Relaxed structures: In0.25Al0.1875Ga0.5625As/Al0.4375Ga0.5625As0.75Sb0.25 on GaAs(001)

Each layer is strained to the substrate's lattice, and an alloy is one quasirandom cell.

A superlattice of the two layers (Al15As42Ga26In7Sb6), relaxed in r2SCAN:
96
Lattice="7.9917 0 0 0 7.9917 0 0 0 35.2767" pbc="T T T"
Ga 7.972 4.027 0.641
In 7.931 7.951 0.73
Ga 4.027 3.958 0.776
In 4.067 0.056 0.86
As 1.959 4.073 2.093
As 6.048 3.992 2.198
As 1.966 7.89 2.321
As 6.043 0.011 2.496
In 1.937 2.05 3.723
Ga 1.969 5.921 3.711
Al 6.019 5.923 3.735
Al 6.047 2.073 3.756
As 3.989 5.874 5.09
As 4.08 2.108 5.163
As 0.003 5.962 5.202
As 7.901 2.004 5.322
Ga 4.002 4.008 6.642
In 4.008 7.97 6.632
Ga 7.985 4.012 6.677
Ga 7.983 7.954 6.681
As 2.004 3.997 8.054
As 5.986 4.003 8.069
As 1.919 7.988 8.181
As 6.077 7.978 8.201
Ga 1.983 2.05 9.534
Al 6.008 2.045 9.535
Ga 1.983 5.941 9.531
Ga 6.005 5.941 9.531
As 3.995 2.097 10.929
As 4.002 5.905 10.908
As 7.982 5.884 10.942
As 7.991 2.117 10.963
Ga 4.008 4.018 12.445
In 3.997 7.982 12.439
In 7.986 7.984 12.446
Ga 7.978 4.015 12.489
As 5.978 4.002 13.94
As 2.009 4.09 13.867
As 2.001 7.899 14.046
As 5.987 0.011 14.071
Al 5.976 2.016 15.412
Al 5.989 5.991 15.406
In 2.017 2.047 15.466
Ga 2.001 5.951 15.463
As 7.871 2.005 16.916
As 4.024 5.989 16.87
As 7.963 5.989 16.858
As 4.119 2.002 16.977
Ga 7.969 0 18.312
Al 4.119 4.027 18.319
Al 7.876 4.001 18.275
Ga 4.017 7.963 18.356
As 1.976 0.021 19.747
Sb 1.982 3.99 19.778
As 6.019 4.008 19.827
As 6.014 7.98 19.79
Ga 5.998 1.986 21.233
Ga 6.079 6.007 21.223
Ga 1.894 6.098 21.245
Al 1.994 1.9 21.307
As 4.011 1.979 22.687
As 7.976 1.988 22.685
Sb 3.992 6.012 22.738
As 7.979 6.015 22.749
Ga 7.973 0.038 24.145
Al 7.989 3.969 24.131
Ga 4.011 0.112 24.226
Ga 3.997 3.885 24.207
As 1.979 0.067 25.587
As 6.012 0.065 25.593
As 1.976 3.927 25.596
As 6.013 3.943 25.604
Al 1.999 6 26.891
Ga 5.995 6.023 26.91
Al 1.987 1.989 27.113
Al 6.004 1.98 27.099
As 4.007 1.959 28.526
As 7.982 1.962 28.523
Sb 4.002 6.015 28.534
Sb 7.988 6.016 28.539
Al 4.1 3.877 30.001
Al 7.899 3.865 29.99
Ga 0.002 0.107 30.105
Ga 3.995 0.085 30.12
As 6.007 0.066 31.542
Sb 1.995 3.944 31.508
As 6.008 3.918 31.494
As 1.986 0.08 31.567
Ga 6.065 5.969 32.828
Ga 5.992 2.017 33.046
Ga 1.911 6.071 32.957
Al 2.008 1.943 33.151
As 7.939 5.933 34.376
Sb 4.036 5.95 34.415
As 4.025 2.064 34.522
As 7.969 2.055 34.489
